Relaxed surfaces of ZrSc3TiN5 (R3m)

Miller indices refer to the conventional cell with roughly a = 3.1 Å, c = 38.7 Å. A slab's termination, or an adsorbate's site, needn't be the most stable one. Unless it was free, the lattice is the bulk crystal's, which may come from another functional.

A (1 0 -1 10) slab (25 N, 15 Sc, 5 Ti and 5 Zr atoms), relaxed in r2SCAN with the first 10 atoms held:
50
Lattice="3.1497 0 0 0 15.7784 0 0 0 24.0403" pbc="T T F"
Zr 1.575 1.566 12.011
N 0 3.176 11.989
Sc 1.575 4.791 11.963
N 0 6.374 11.959
Ti 1.575 7.868 12.018
N 0 15.738 12.031
N 0 9.355 12.082
Sc 1.575 10.958 12.064
N 0 12.547 12.056
Sc 1.575 14.111 12.066
N 0 0.001 7.499
N 0 12.609 7.521
Sc 1.575 1.684 7.577
N 0 3.296 7.595
N 0 9.396 7.6
Sc 1.575 10.929 7.625
Zr 1.575 14.162 7.59
N 0 6.219 7.698
Sc 1.575 7.82 7.683
Ti 1.575 4.789 7.822
N 1.575 1.614 9.712
N 1.575 14.145 9.71
Zr 0 0.009 9.801
Sc 0 3.182 9.804
N 1.575 4.807 9.759
N 1.575 7.806 9.834
N 1.575 10.982 9.773
Sc 0 12.528 9.831
Ti 0 6.351 9.871
Sc 0 9.39 9.854
Zr 0 3.114 14.223
Sc 0 6.374 14.167
N 1.575 7.926 14.215
Ti 0 9.39 14.172
Sc 0 12.552 14.235
N 1.575 1.519 14.331
N 1.575 4.759 14.316
N 1.575 10.926 14.279
N 1.575 14.113 14.305
Sc 0 15.703 14.279
Ti 1.575 10.956 16.223
Zr 1.575 4.761 16.427
Sc 1.575 7.953 16.359
N 0 9.507 16.357
N 0 12.423 16.434
Sc 1.575 14.071 16.449
Sc 1.575 1.464 16.484
N 0 3.167 16.521
N 0 6.317 16.491
N 0 15.689 16.521
